Relaxed structures from a DFT study of interstitial O in amorphous In-Zn oxide (In:Zn = 1:1)

They can include metastable forms and reference structures, such as a clean host or a free molecule. Learned potentials proposed many of the starting structures, and made any amorphous part.

A periodic cell (In36O91Zn36), relaxed in r2SCAN:
163
Lattice="12.7836 0 0 0 12.7836 0 0 0 12.7836" pbc="T T T"
O 8.191 5.262 0.215
O 5.34 6.934 0.212
O 2.126 3.726 0.29
Zn 8.638 0.691 0.433
O 10.682 0.909 0.437
In 10.347 5.572 0.381
Zn 0.939 2.236 0.528
In 7.518 7.247 0.473
Zn 6.02 2.453 0.557
O 9.676 7.695 0.571
In 4.1 12.54 0.568
Zn 1.494 10.321 0.731
Zn 5.53 9.703 0.778
O 12.174 6.377 0.907
O 7.939 2.591 1.037
O 2.48 6.64 0.989
In 11.605 8.4 1.242
O 10.755 10.432 1.162
Zn 10.647 2.744 1.346
In 1.038 5.138 1.446
In 8.662 10.43 1.464
O 5.455 4.047 1.638
O 7.163 9.027 1.595
In 11.867 12.39 1.593
O 12.503 3.393 1.7
O 4.169 8.8 1.873
O 2.696 11.409 1.851
O 5.476 11.543 1.936
O 0.751 0.897 2.036
O 8.291 12.43 1.975
O 3.84 1.268 2.098
In 7.752 4.417 2.174
Zn 5.029 6.937 2.193
O 0.635 9.233 2.155
O 9.991 4.447 2.261
O 6.992 6.5 2.591
In 2.298 7.915 2.665
In 3.987 3.234 2.883
O 10.314 1.401 3.006
O 2.089 3.929 3.143
In 2.365 0.204 3.243
In 5.836 0.412 3.241
In 4.213 10.408 3.232
O 0.883 6.427 3.325
In 0.413 2.56 3.512
Zn 7.166 8.261 3.53
O 11.084 8.403 3.53
O 11.529 11.711 3.54
Zn 12.326 9.98 3.702
O 8.671 10.174 3.723
In 9.39 12.295 3.734
O 3.899 6.737 3.809
O 5.511 2.326 3.994
O 11.145 1.957 4.085
O 8.208 4.025 4.194
O 4.109 12.263 4.337
In 10.288 3.95 4.356
In 11.916 6.763 4.436
O 2.845 9.22 4.384
O 5.708 9.362 4.402
O 7.308 12.614 4.582
O 1.433 1.23 4.793
Zn 9.694 8.915 4.835
O 12.509 4.168 4.869
In 1.607 5.247 4.921
Zn 7.057 10.665 4.866
Zn 8.066 5.854 5.149
Zn 6.734 3.198 5.166
Zn 4.459 5.596 5.244
O 10.201 5.919 5.226
O 8.04 7.84 5.349
Zn 4.371 8.213 5.284
O 6.225 5.104 5.48
O 3.203 4.229 5.635
O 12.766 9.915 5.661
Zn 1.902 10.22 5.662
O 9.789 12.406 5.764
Zn 10.908 1.175 5.953
O 0.428 6.699 6.064
Zn 4.145 12.667 6.236
Zn 11.264 11.101 6.301
O 10.413 2.987 6.411
O 2.386 11.785 6.62
In 7.87 0.074 6.702
O 7.281 2.209 6.736
O 10.191 9.467 6.741
O 7.426 10.735 6.759
In 1.339 0.841 6.907
Zn 12.158 3.809 6.861
O 4.737 7.09 6.869
Zn 0.425 8.425 6.948
O 12.117 0.053 7.04
O 8.315 4.995 7.139
Zn 10.017 6.005 7.216
O 5.781 12.744 7.21
In 8.085 8.867 7.319
O 3.486 1.494 7.351
O 2.304 8.978 7.421
O 0.897 2.86 7.531
In 6.278 5.555 7.52
In 2.921 3.619 7.637
Zn 5.585 1.888 7.708
In 8.862 3.036 7.865
O 5.059 3.9 8.025
O 2.309 5.633 7.989
O 9.223 0.907 8.223
O 11.488 5.135 8.168
O 9.182 7.363 8.341
Zn 2.372 10.769 8.281
In 3.297 7.419 8.445
Zn 6.024 11.126 8.363
Zn 10.628 8.734 8.619
Zn 11.228 0.61 8.66
O 12.447 8.085 8.748
In 0.491 6.041 8.913
O 6.725 9.268 8.916
O 1.438 0.557 9.129
O 4.11 11.392 9.064
In 3.519 0.753 9.519
O 6.547 5.958 9.512
O 11.453 2.293 9.602
O 5.403 1.651 9.695
Zn 0.72 2.474 9.651
O 8.891 3.988 9.743
O 2.902 2.96 9.801
Zn 8.508 6.056 9.769
O 7.275 11.939 9.772
O 1.327 10.615 9.889
Zn 9.003 0.074 10.011
In 4.946 3.775 10.105
Zn 6.126 7.753 10.082
In 11.037 4.295 10.196
O 4.247 8.234 10.166
O 9.811 9.617 10.153
O 0.402 4.46 10.325
O 1.799 7.132 10.258
O 10.972 12.448 10.418
In 0.676 8.812 10.631
In 7.616 10.103 10.778
In 3.767 10.321 10.842
Zn 6.497 0.564 10.905
O 10.182 6.129 10.922
In 0.957 12.397 10.991
Zn 2.143 4.223 11.245
O 3.847 5.254 11.232
O 7.695 8.008 11.294
Zn 9.935 8.007 11.331
O 8.341 1.313 11.37
Zn 11.261 1.501 11.462
O 3.086 12.372 11.502
O 0.478 1.562 11.581
O 6.199 3.681 11.717
In 10.817 10.786 11.746
In 8.314 3.417 11.759
O 5.603 10.367 11.812
In 3.313 7.241 11.942
O 11.837 8.859 11.873
O 2.392 9.261 12.108
O 10.464 3.576 12.187
O 8.736 11.117 12.234
O 5.667 0.793 12.599
Zn 5.138 5.03 12.737
O 0.089 11.47 12.657

A periodic cell (In36O91Zn36), relaxed in HSE06:
163
Lattice="12.7836 0 0 0 12.7836 0 0 0 12.7836" pbc="T T T"
O 8.186 5.271 0.213
O 5.343 6.946 0.204
O 2.114 3.735 0.309
Zn 8.667 0.717 0.449
O 10.707 0.926 0.449
In 10.341 5.573 0.373
Zn 0.929 2.241 0.54
Zn 6.047 2.467 0.539
In 7.526 7.257 0.466
O 9.689 7.682 0.564
In 4.079 12.557 0.591
Zn 1.506 10.311 0.726
Zn 5.559 9.731 0.807
O 12.165 6.364 0.904
O 7.95 2.613 1.032
O 2.468 6.655 0.98
O 10.786 10.403 1.142
In 11.625 8.385 1.218
Zn 10.657 2.759 1.352
In 1.033 5.146 1.447
In 8.712 10.41 1.45
O 5.452 4.051 1.616
O 7.197 9.036 1.586
In 11.869 12.378 1.572
O 12.51 3.401 1.719
O 4.169 8.819 1.873
O 2.684 11.419 1.864
O 8.372 12.392 1.947
O 0.732 0.895 2.047
O 5.451 11.579 1.963
O 3.799 1.261 2.118
O 0.649 9.21 2.143
In 7.77 4.436 2.164
Zn 5.04 6.954 2.185
O 9.991 4.46 2.263
O 7.001 6.514 2.575
In 2.31 7.904 2.67
In 3.975 3.236 2.818
O 10.299 1.422 3.031
O 2.095 3.909 3.159
In 4.199 10.411 3.234
In 2.333 0.202 3.251
In 5.756 0.417 3.309
O 0.889 6.411 3.312
In 0.403 2.555 3.518
Zn 7.19 8.278 3.522
O 11.093 8.392 3.526
O 11.521 11.702 3.504
Zn 12.327 9.972 3.685
O 8.682 10.17 3.72
In 9.395 12.294 3.721
O 3.911 6.744 3.804
O 5.48 2.349 3.973
O 11.122 1.976 4.074
O 8.202 4.048 4.183
In 10.279 3.958 4.356
In 11.922 6.761 4.415
O 2.848 9.227 4.383
O 5.712 9.377 4.384
O 4.065 12.255 4.356
O 7.293 12.62 4.558
O 1.396 1.209 4.797
Zn 9.705 8.915 4.835
O 12.508 4.15 4.87
In 1.585 5.228 4.905
Zn 7.075 10.665 4.859
Zn 6.724 3.209 5.145
Zn 8.06 5.858 5.169
O 10.22 5.914 5.216
Zn 4.444 5.606 5.261
Zn 4.387 8.217 5.267
O 8.048 7.848 5.354
O 6.213 5.107 5.499
O 12.77 9.915 5.649
O 3.169 4.272 5.681
Zn 1.906 10.209 5.685
O 9.778 12.422 5.742
Zn 10.9 1.184 5.941
O 0.433 6.699 6.021
Zn 11.272 11.114 6.299
Zn 4.117 12.653 6.267
O 10.406 2.995 6.414
O 2.363 11.785 6.649
In 7.861 0.081 6.676
O 7.263 2.211 6.725
O 10.198 9.485 6.741
O 7.444 10.745 6.752
In 1.327 0.841 6.916
Zn 12.159 3.808 6.868
O 4.721 7.09 6.868
Zn 0.429 8.403 6.939
O 12.103 0.071 7.044
O 8.311 4.996 7.147
Zn 10.033 5.99 7.208
O 5.779 12.737 7.202
In 8.11 8.883 7.315
O 3.477 1.5 7.361
O 2.295 8.976 7.44
O 0.899 2.85 7.538
In 6.263 5.539 7.526
Zn 5.574 1.882 7.713
In 2.905 3.629 7.657
In 8.847 3.034 7.846
O 2.296 5.637 8.044
O 5.042 3.902 8.056
O 9.199 0.911 8.212
O 11.506 5.132 8.181
O 9.202 7.369 8.31
Zn 2.345 10.764 8.314
In 3.292 7.418 8.441
Zn 6.041 11.135 8.372
Zn 10.648 8.727 8.609
Zn 11.204 0.608 8.668
O 12.463 8.06 8.746
O 6.759 9.28 8.91
In 0.49 6.037 8.965
O 1.45 0.55 9.141
O 4.097 11.377 9.08
In 3.511 0.738 9.509
O 6.575 5.989 9.479
O 11.463 2.285 9.619
O 5.377 1.63 9.699
Zn 0.723 2.463 9.664
O 8.904 3.963 9.728
Zn 8.527 6.042 9.723
O 2.89 2.953 9.812
O 7.263 11.933 9.801
O 1.224 10.632 9.868
Zn 8.977 0.09 10.013
In 4.913 3.736 10.121
Zn 6.141 7.767 10.069
O 9.833 9.599 10.148
In 11.034 4.279 10.197
O 4.249 8.223 10.152
O 1.794 7.136 10.293
O 0.391 4.456 10.35
O 10.933 12.444 10.422
In 0.687 8.819 10.624
In 7.64 10.097 10.778
Zn 6.48 0.56 10.929
O 10.179 6.113 10.909
In 3.824 10.31 10.857
In 0.99 12.386 11.008
O 3.854 5.246 11.234
Zn 2.143 4.227 11.262
O 7.699 8.02 11.302
Zn 9.933 7.992 11.327
O 8.32 1.32 11.386
Zn 11.282 1.467 11.461
O 3.099 12.342 11.515
O 0.495 1.539 11.592
In 8.324 3.422 11.749
O 6.216 3.686 11.685
In 10.831 10.764 11.724
O 5.636 10.348 11.821
In 3.314 7.239 11.937
O 11.857 8.853 11.864
O 2.417 9.279 12.078
O 10.452 3.593 12.19
O 8.77 11.076 12.224
O 5.617 0.818 12.603
Zn 5.182 5.049 12.71
O 0.095 11.469 12.655

A periodic cell (In36O91Zn36, charge -1, net moment 1 μB), relaxed in r2SCAN:
163
Lattice="12.7836 0 0 0 12.7836 0 0 0 12.7836" pbc="T T T"
O 2.138 3.756 0.206
O 8.157 5.275 0.206
O 5.341 6.903 0.232
In 10.319 5.575 0.342
Zn 8.664 0.741 0.456
Zn 0.98 2.26 0.477
In 7.502 7.262 0.533
In 4.215 12.465 0.536
O 10.722 0.986 0.573
Zn 5.986 2.443 0.597
O 9.676 7.695 0.564
Zn 1.53 10.296 0.729
O 12.174 6.345 0.777
Zn 5.545 9.693 0.846
O 7.923 2.597 1.04
O 2.473 6.642 0.964
O 10.809 10.398 1.146
In 11.645 8.352 1.184
Zn 10.702 2.817 1.314
In 1.038 5.137 1.394
In 8.718 10.413 1.517
O 12.523 3.426 1.637
In 11.952 12.348 1.568
O 5.429 4.035 1.655
O 7.179 9.031 1.68
O 2.823 11.381 1.712
O 0.767 0.935 1.942
O 4.205 8.748 1.938
O 0.646 9.136 2.045
O 5.545 11.504 2.035
O 8.434 12.453 1.981
O 3.919 1.257 2.098
In 7.727 4.421 2.166
O 9.965 4.436 2.217
Zn 4.957 6.828 2.204
O 6.945 6.491 2.626
In 2.286 7.884 2.688
In 3.97 3.251 2.965
O 2.036 3.847 3.087
In 2.335 0.211 3.177
O 0.81 6.404 3.249
In 5.733 0.427 3.308
In 4.195 10.367 3.278
In 0.267 2.512 3.481
O 11.364 11.767 3.487
Zn 7.013 8.234 3.624
O 11.11 8.402 3.561
O 1.039 11.341 3.593
O 3.698 6.476 3.665
Zn 12.281 10.01 3.662
O 10.974 1.885 3.831
O 8.66 10.214 3.766
In 9.338 12.328 3.791
O 5.459 2.337 4.086
O 8.182 4.019 4.177
In 10.273 3.846 4.317
O 4.059 12.247 4.346
O 2.783 9.206 4.439
In 11.926 6.725 4.47
O 5.603 9.357 4.591
O 7.277 12.627 4.583
O 1.417 1.303 4.77
O 12.5 4.201 4.824
In 1.675 5.216 4.768
Zn 9.688 8.916 4.826
Zn 7.019 10.661 4.882
Zn 8.079 5.858 5.118
Zn 6.698 3.262 5.19
O 10.185 5.869 5.185
Zn 4.47 5.846 5.282
Zn 1.683 10.588 5.292
O 8.04 7.85 5.354
O 6.216 5.179 5.471
O 3.292 4.307 5.598
Zn 11.028 1.17 5.677
O 12.694 9.896 5.741
Zn 4.092 8.564 5.787
O 9.779 12.439 5.795
O 0.53 6.684 6.032
Zn 4.132 12.669 6.235
O 10.447 2.931 6.38
Zn 11.23 11.103 6.353
O 2.366 11.785 6.61
In 7.868 0.091 6.705
O 7.29 2.226 6.723
Zn 12.174 3.807 6.792
Zn 0.649 8.449 6.85
O 10.138 9.487 6.759
O 7.409 10.749 6.779
In 1.329 0.86 6.87
O 12.1 0.096 6.982
O 4.78 7.1 6.95
O 8.329 4.976 7.137
Zn 10.021 5.999 7.165
O 5.777 12.761 7.2
O 3.491 1.497 7.327
O 2.593 8.872 7.346
In 8.095 8.88 7.34
O 0.908 2.878 7.511
In 6.304 5.54 7.521
In 2.941 3.618 7.562
Zn 5.598 1.897 7.696
In 8.906 3.016 7.829
O 5.079 3.893 8.022
O 2.354 5.593 8.03
O 11.488 5.131 8.121
Zn 2.449 10.67 8.171
O 9.191 0.901 8.252
O 9.219 7.353 8.32
Zn 6.04 11.134 8.358
Zn 11.191 0.664 8.588
In 3.361 7.317 8.582
Zn 10.689 8.723 8.582
O 12.54 8.12 8.66
In 0.495 6.051 8.825
O 6.745 9.27 8.947
O 4.138 11.37 9.027
O 1.43 0.563 9.098
In 3.515 0.739 9.482
O 6.588 5.961 9.511
O 11.45 2.291 9.595
Zn 0.721 2.473 9.621
O 5.405 1.634 9.686
O 8.895 3.958 9.723
Zn 8.543 6.001 9.69
O 2.903 2.952 9.766
O 1.439 10.584 9.832
O 7.274 11.942 9.794
Zn 9.018 0.059 10.023
In 4.925 3.743 10.098
Zn 6.179 7.74 10.107
O 9.813 9.609 10.115
In 11.045 4.293 10.166
O 1.819 7.117 10.242
O 4.306 8.233 10.235
O 0.396 4.483 10.266
O 10.97 12.463 10.431
In 0.704 8.81 10.6
In 7.587 10.131 10.822
In 3.754 10.335 10.823
Zn 6.521 0.596 10.9
O 10.159 6.126 10.892
In 0.99 12.388 10.95
Zn 2.138 4.272 11.17
O 3.868 5.275 11.182
Zn 9.884 8.005 11.301
O 8.382 1.312 11.387
O 7.673 8.07 11.371
Zn 11.26 1.487 11.486
O 3.121 12.408 11.457
O 0.468 1.548 11.551
In 8.296 3.421 11.747
O 6.176 3.645 11.718
In 10.823 10.755 11.719
O 11.838 8.837 11.807
O 5.544 10.449 11.903
In 3.334 7.252 11.966
O 10.448 3.575 12.148
O 2.397 9.25 12.079
O 8.755 11.083 12.271
O 5.763 0.763 12.629
O 0.114 11.445 12.604
Zn 5.119 5.005 12.727

A periodic cell (In36O91Zn36, charge -1, net moment 1 μB), relaxed in HSE06:
163
Lattice="12.7836 0 0 0 12.7836 0 0 0 12.7836" pbc="T T T"
O 2.136 3.757 0.234
O 8.155 5.285 0.203
O 5.345 6.921 0.225
In 10.316 5.586 0.333
Zn 8.683 0.772 0.483
Zn 0.977 2.256 0.498
In 7.51 7.272 0.52
O 10.732 1.003 0.577
Zn 6.021 2.462 0.568
O 9.688 7.69 0.554
In 4.178 12.493 0.56
Zn 1.533 10.294 0.724
O 12.164 6.343 0.788
O 2.455 6.659 0.946
Zn 5.555 9.715 0.852
O 7.937 2.621 1.037
O 10.819 10.377 1.13
In 11.662 8.351 1.164
Zn 10.724 2.843 1.312
In 1.036 5.145 1.392
In 8.742 10.402 1.487
O 5.438 4.045 1.625
O 7.2 9.043 1.649
In 11.929 12.352 1.567
O 12.542 3.435 1.657
O 2.805 11.394 1.725
O 4.199 8.767 1.932
O 0.748 0.923 1.966
O 5.514 11.531 2.039
O 8.472 12.421 1.968
O 3.877 1.251 2.105
O 0.653 9.133 2.051
In 7.751 4.443 2.157
O 9.971 4.456 2.215
Zn 4.979 6.856 2.204
O 6.963 6.512 2.609
In 2.296 7.874 2.683
In 3.972 3.246 2.879
O 2.059 3.835 3.108
In 2.323 0.219 3.19
O 0.824 6.389 3.236
In 5.699 0.421 3.334
In 4.184 10.372 3.271
In 0.273 2.517 3.494
O 11.34 11.756 3.466
Zn 7.062 8.267 3.608
O 11.111 8.386 3.568
O 1.06 11.329 3.629
O 3.72 6.499 3.665
Zn 12.263 10.006 3.663
O 10.993 1.927 3.831
O 8.634 10.17 3.762
In 9.319 12.258 3.791
O 5.458 2.352 4.027
O 8.188 4.035 4.162
In 10.275 3.857 4.313
In 11.935 6.714 4.443
O 2.794 9.206 4.428
O 4.04 12.246 4.355
O 5.604 9.363 4.566
O 7.261 12.617 4.571
O 1.387 1.276 4.779
O 12.512 4.198 4.83
In 1.665 5.208 4.764
Zn 9.694 8.9 4.837
Zn 7.005 10.659 4.903
Zn 8.078 5.853 5.142
Zn 6.698 3.255 5.157
O 10.206 5.862 5.178
Zn 4.463 5.813 5.277
Zn 1.702 10.544 5.345
O 8.043 7.847 5.372
O 6.212 5.163 5.487
Zn 11.008 1.179 5.659
O 3.249 4.339 5.654
O 12.693 9.897 5.742
Zn 4.112 8.538 5.751
O 9.761 12.454 5.777
O 0.532 6.692 5.984
Zn 4.11 12.671 6.251
O 10.44 2.942 6.383
Zn 11.236 11.119 6.358
O 2.351 11.792 6.635
In 7.858 0.1 6.689
O 7.272 2.228 6.714
Zn 12.176 3.809 6.798
O 10.143 9.505 6.764
O 7.425 10.758 6.787
In 1.315 0.86 6.882
O 4.756 7.088 6.945
Zn 0.634 8.424 6.852
O 12.083 0.114 6.984
O 8.325 4.981 7.146
Zn 10.04 5.984 7.16
O 5.775 12.757 7.193
O 3.481 1.504 7.341
O 2.573 8.877 7.35
In 8.116 8.89 7.343
O 0.906 2.865 7.523
In 6.283 5.523 7.523
In 2.92 3.626 7.591
Zn 5.585 1.893 7.705
In 8.89 3.019 7.81
O 5.061 3.893 8.053
O 11.508 5.13 8.138
O 2.329 5.596 8.079
O 9.166 0.911 8.247
Zn 2.439 10.667 8.196
O 9.242 7.359 8.295
Zn 6.055 11.145 8.371
Zn 11.166 0.672 8.593
In 3.342 7.324 8.566
Zn 10.705 8.719 8.576
O 12.553 8.097 8.67
In 0.49 6.046 8.892
O 6.773 9.279 8.941
O 4.132 11.359 9.043
O 1.437 0.552 9.113
In 3.506 0.723 9.476
O 6.611 5.992 9.473
O 11.46 2.284 9.618
Zn 0.723 2.461 9.639
O 5.377 1.616 9.694
O 8.91 3.941 9.709
Zn 8.559 5.993 9.651
O 2.889 2.945 9.782
O 1.389 10.595 9.832
O 7.267 11.938 9.818
Zn 8.996 0.078 10.031
In 4.896 3.709 10.112
Zn 6.183 7.752 10.092
O 9.837 9.594 10.116
In 11.042 4.279 10.171
O 4.298 8.221 10.214
O 0.385 4.478 10.304
O 1.818 7.125 10.269
O 10.94 12.457 10.432
In 0.719 8.817 10.602
In 7.602 10.123 10.819
In 3.793 10.328 10.836
Zn 6.503 0.588 10.923
O 10.162 6.114 10.882
In 1.017 12.378 10.97
Zn 2.142 4.266 11.195
O 3.876 5.265 11.187
Zn 9.882 7.994 11.298
O 8.358 1.32 11.404
O 7.677 8.072 11.366
Zn 11.282 1.452 11.486
O 3.131 12.385 11.465
O 0.486 1.526 11.569
In 8.311 3.427 11.737
O 6.2 3.654 11.683
In 10.834 10.743 11.704
O 11.864 8.843 11.806
O 5.577 10.415 11.885
In 3.337 7.25 11.957
O 2.42 9.264 12.063
O 10.439 3.597 12.153
O 8.78 11.054 12.253
O 5.711 0.783 12.634
O 0.106 11.457 12.61
Zn 5.171 5.03 12.697

A periodic cell (In36O91Zn36, charge -2), relaxed in r2SCAN:
163
Lattice="12.7836 0 0 0 12.7836 0 0 0 12.7836" pbc="T T T"
O 2.137 3.748 0.202
O 8.162 5.274 0.199
O 5.347 6.888 0.234
In 10.328 5.571 0.34
Zn 8.655 0.739 0.457
Zn 0.976 2.253 0.48
In 7.504 7.261 0.519
In 4.212 12.497 0.53
O 10.707 0.982 0.573
Zn 6.001 2.447 0.608
O 9.682 7.684 0.566
Zn 1.524 10.299 0.738
O 12.179 6.343 0.774
Zn 5.534 9.739 0.866
O 7.935 2.607 1.043
O 2.475 6.628 0.965
O 10.791 10.39 1.12
In 11.643 8.357 1.193
Zn 10.703 2.805 1.333
In 1.037 5.134 1.397
In 8.708 10.429 1.494
O 12.523 3.429 1.637
O 7.182 9.035 1.636
O 2.859 11.38 1.609
In 11.935 12.346 1.598
O 5.425 4.023 1.664
O 0.75 0.934 1.939
O 4.2 8.743 1.931
O 0.659 9.094 1.995
O 8.355 12.454 1.971
O 3.886 1.237 2.127
O 5.53 11.485 2.054
In 7.737 4.433 2.167
O 9.97 4.445 2.21
Zn 4.979 6.842 2.212
O 6.97 6.507 2.626
In 2.287 7.871 2.695
In 3.955 3.225 2.973
O 2.035 3.869 3.079
In 2.271 0.116 3.188
In 5.703 0.411 3.307
O 0.797 6.411 3.271
In 4.118 10.36 3.277
In 0.291 2.51 3.482
O 11.243 11.776 3.464
O 3.712 6.437 3.641
Zn 7.053 8.289 3.602
O 11.149 8.496 3.583
O 1.123 11.285 3.647
Zn 12.364 10.123 3.658
O 10.989 1.928 3.806
O 8.576 10.174 3.756
In 9.263 12.292 3.79
O 5.474 2.337 4.076
O 8.208 4.04 4.18
In 10.311 3.887 4.312
O 4.069 12.225 4.361
In 11.95 6.833 4.51
O 2.796 9.122 4.476
O 5.587 9.345 4.569
O 7.245 12.627 4.602
O 1.475 1.353 4.774
O 12.519 4.182 4.846
In 1.661 5.21 4.778
Zn 9.693 8.959 4.824
Zn 6.945 10.675 4.898
Zn 8.083 5.872 5.108
Zn 6.719 3.258 5.174
O 10.219 5.903 5.177
Zn 4.476 5.827 5.262
Zn 1.693 10.577 5.303
O 8.051 7.849 5.355
O 6.222 5.169 5.466
Zn 11.008 1.163 5.623
O 3.284 4.306 5.603
Zn 4.114 8.526 5.782
O 12.696 9.889 5.817
O 9.758 12.437 5.797
O 0.542 6.686 6.07
Zn 4.131 12.658 6.24
Zn 11.241 11.113 6.338
O 10.445 2.927 6.369
O 2.377 11.781 6.638
In 7.865 0.088 6.719
O 7.291 2.23 6.721
In 1.329 0.854 6.847
Zn 12.173 3.786 6.798
O 10.118 9.505 6.763
O 7.388 10.744 6.784
Zn 0.675 8.461 6.889
O 12.089 0.124 6.957
O 4.79 7.08 6.958
O 8.341 4.981 7.126
Zn 10.032 6.006 7.156
O 5.777 12.765 7.212
O 3.5 1.499 7.33
In 8.092 8.874 7.33
O 2.607 8.86 7.388
O 0.912 2.872 7.521
In 6.311 5.532 7.516
In 2.942 3.611 7.564
Zn 5.597 1.901 7.694
In 8.912 3.02 7.821
O 5.083 3.893 8.027
O 2.363 5.582 8.045
O 11.487 5.123 8.119
Zn 2.446 10.662 8.186
O 9.184 0.907 8.26
O 9.227 7.354 8.317
Zn 6.037 11.126 8.362
Zn 11.187 0.672 8.571
In 3.374 7.302 8.598
Zn 10.691 8.735 8.573
O 12.533 8.109 8.682
In 0.497 6.048 8.818
O 6.751 9.261 8.946
O 4.145 11.356 9.033
O 1.422 0.561 9.09
In 3.512 0.734 9.473
O 6.597 5.957 9.505
O 11.445 2.292 9.591
Zn 0.719 2.465 9.616
O 5.405 1.633 9.686
O 8.895 3.961 9.717
Zn 8.552 6.009 9.689
O 2.906 2.949 9.769
O 1.421 10.586 9.837
O 7.277 11.941 9.788
Zn 9.021 0.056 10.03
In 4.924 3.737 10.103
Zn 6.186 7.734 10.108
O 9.818 9.613 10.113
In 11.047 4.291 10.164
O 1.822 7.106 10.248
O 4.317 8.223 10.246
O 0.397 4.48 10.261
O 10.97 12.468 10.419
In 0.71 8.802 10.608
In 7.592 10.126 10.817
In 3.764 10.338 10.836
Zn 6.522 0.594 10.896
O 10.167 6.124 10.89
In 0.992 12.39 10.951
Zn 2.135 4.27 11.168
O 3.868 5.27 11.186
Zn 9.907 8.006 11.301
O 8.377 1.317 11.385
O 7.693 8.059 11.356
O 3.128 12.428 11.426
Zn 11.257 1.486 11.489
O 0.463 1.552 11.547
In 8.299 3.425 11.746
O 6.177 3.645 11.723
In 10.834 10.761 11.714
O 11.836 8.832 11.803
O 5.566 10.436 11.89
In 3.34 7.253 11.976
O 10.451 3.57 12.145
O 2.401 9.247 12.067
O 8.757 11.107 12.248
O 5.775 0.769 12.632
O 0.099 11.455 12.603
Zn 5.1 4.992 12.742

A periodic cell (In36O91Zn36, charge -2), relaxed in HSE06:
163
Lattice="12.7836 0 0 0 12.7836 0 0 0 12.7836" pbc="T T T"
O 2.13 3.75 0.224
O 8.16 5.284 0.197
O 5.353 6.904 0.224
In 10.325 5.58 0.331
Zn 8.678 0.768 0.478
Zn 0.971 2.252 0.496
In 7.511 7.272 0.509
O 10.721 0.998 0.573
Zn 6.033 2.465 0.58
O 9.696 7.678 0.557
In 4.172 12.528 0.557
Zn 1.531 10.29 0.73
O 12.173 6.335 0.777
Zn 5.553 9.769 0.883
O 7.947 2.63 1.04
O 2.471 6.638 0.952
O 10.81 10.37 1.105
In 11.665 8.351 1.165
Zn 10.724 2.83 1.327
In 1.039 5.143 1.399
In 8.743 10.415 1.471
O 5.424 4.028 1.635
O 7.209 9.047 1.616
O 2.846 11.385 1.616
In 11.923 12.349 1.586
O 12.54 3.438 1.656
O 4.199 8.761 1.928
O 0.729 0.928 1.956
O 0.672 9.072 1.98
O 8.406 12.422 1.954
O 3.834 1.224 2.147
O 5.501 11.515 2.062
In 7.76 4.454 2.158
O 9.975 4.463 2.207
Zn 4.991 6.865 2.205
O 6.982 6.522 2.607
In 2.298 7.862 2.692
In 3.951 3.216 2.894
O 2.053 3.862 3.095
In 2.235 0.106 3.208
In 5.654 0.407 3.345
O 0.81 6.396 3.257
In 4.104 10.363 3.273
O 11.229 11.771 3.436
In 0.294 2.515 3.492
O 3.731 6.459 3.643
Zn 7.085 8.307 3.593
O 11.158 8.487 3.591
Zn 12.358 10.122 3.656
O 1.123 11.267 3.658
O 11 1.96 3.81
O 8.572 10.153 3.755
In 9.25 12.25 3.788
O 5.465 2.351 4.028
O 8.211 4.055 4.166
In 10.311 3.896 4.307
O 4.043 12.216 4.375
In 11.959 6.824 4.481
O 2.803 9.124 4.468
O 5.59 9.352 4.548
O 7.231 12.622 4.585
O 1.439 1.335 4.785
O 12.526 4.176 4.849
In 1.648 5.203 4.774
Zn 9.703 8.951 4.833
Zn 6.944 10.671 4.909
Zn 6.717 3.254 5.144
Zn 8.084 5.869 5.133
O 10.24 5.897 5.169
Zn 4.467 5.796 5.26
Zn 1.69 10.567 5.317
O 8.059 7.851 5.368
O 6.219 5.159 5.481
Zn 10.991 1.177 5.617
O 3.243 4.337 5.654
Zn 4.129 8.511 5.756
O 12.695 9.891 5.831
O 9.742 12.456 5.776
O 0.544 6.692 6.022
Zn 4.106 12.653 6.261
O 10.436 2.941 6.374
Zn 11.25 11.128 6.352
In 7.854 0.097 6.699
O 7.272 2.232 6.712
O 2.356 11.788 6.658
Zn 12.177 3.79 6.803
O 10.122 9.526 6.77
O 7.403 10.753 6.786
In 1.314 0.854 6.859
Zn 0.668 8.44 6.886
O 12.072 0.139 6.964
O 4.768 7.07 6.954
O 8.335 4.987 7.134
Zn 10.05 5.991 7.15
O 5.774 12.759 7.205
O 3.491 1.506 7.345
In 8.114 8.887 7.332
O 2.591 8.86 7.399
O 0.909 2.86 7.533
In 6.29 5.519 7.517
In 2.922 3.618 7.59
Zn 5.582 1.896 7.7
In 8.893 3.023 7.802
O 5.065 3.894 8.055
O 11.507 5.123 8.135
O 2.339 5.583 8.092
Zn 2.429 10.658 8.204
O 9.159 0.916 8.252
O 9.25 7.36 8.29
Zn 6.051 11.136 8.374
Zn 11.161 0.679 8.579
In 3.357 7.306 8.586
Zn 10.708 8.729 8.567
O 12.546 8.085 8.69
In 0.493 6.044 8.882
O 6.781 9.27 8.941
O 4.137 11.344 9.045
O 1.43 0.553 9.104
In 3.503 0.718 9.468
O 6.621 5.987 9.469
O 11.455 2.285 9.613
Zn 0.722 2.454 9.631
Zn 8.569 6 9.649
O 5.378 1.616 9.693
O 8.909 3.944 9.703
O 2.893 2.942 9.783
O 1.363 10.597 9.829
O 7.267 11.936 9.815
Zn 8.996 0.075 10.035
In 4.896 3.705 10.116
Zn 6.194 7.745 10.095
O 9.842 9.598 10.113
In 11.043 4.277 10.168
O 4.314 8.209 10.227
O 0.384 4.477 10.297
O 1.822 7.112 10.275
O 10.938 12.462 10.42
In 0.725 8.81 10.604
In 7.609 10.118 10.817
In 3.808 10.33 10.847
Zn 6.502 0.589 10.918
O 10.168 6.112 10.879
In 1.019 12.378 10.966
Zn 2.138 4.268 11.189
O 3.876 5.26 11.188
Zn 9.906 7.995 11.298
O 8.352 1.326 11.4
O 7.7 8.062 11.355
O 3.139 12.406 11.432
Zn 11.279 1.45 11.486
O 0.481 1.527 11.562
In 8.311 3.432 11.736
O 6.199 3.654 11.688
In 10.846 10.748 11.699
O 11.86 8.835 11.796
O 5.599 10.4 11.879
In 3.343 7.251 11.968
O 2.425 9.26 12.043
O 10.441 3.591 12.149
O 8.785 11.075 12.235
O 5.718 0.79 12.636
O 0.094 11.462 12.602
Zn 5.146 5.013 12.715
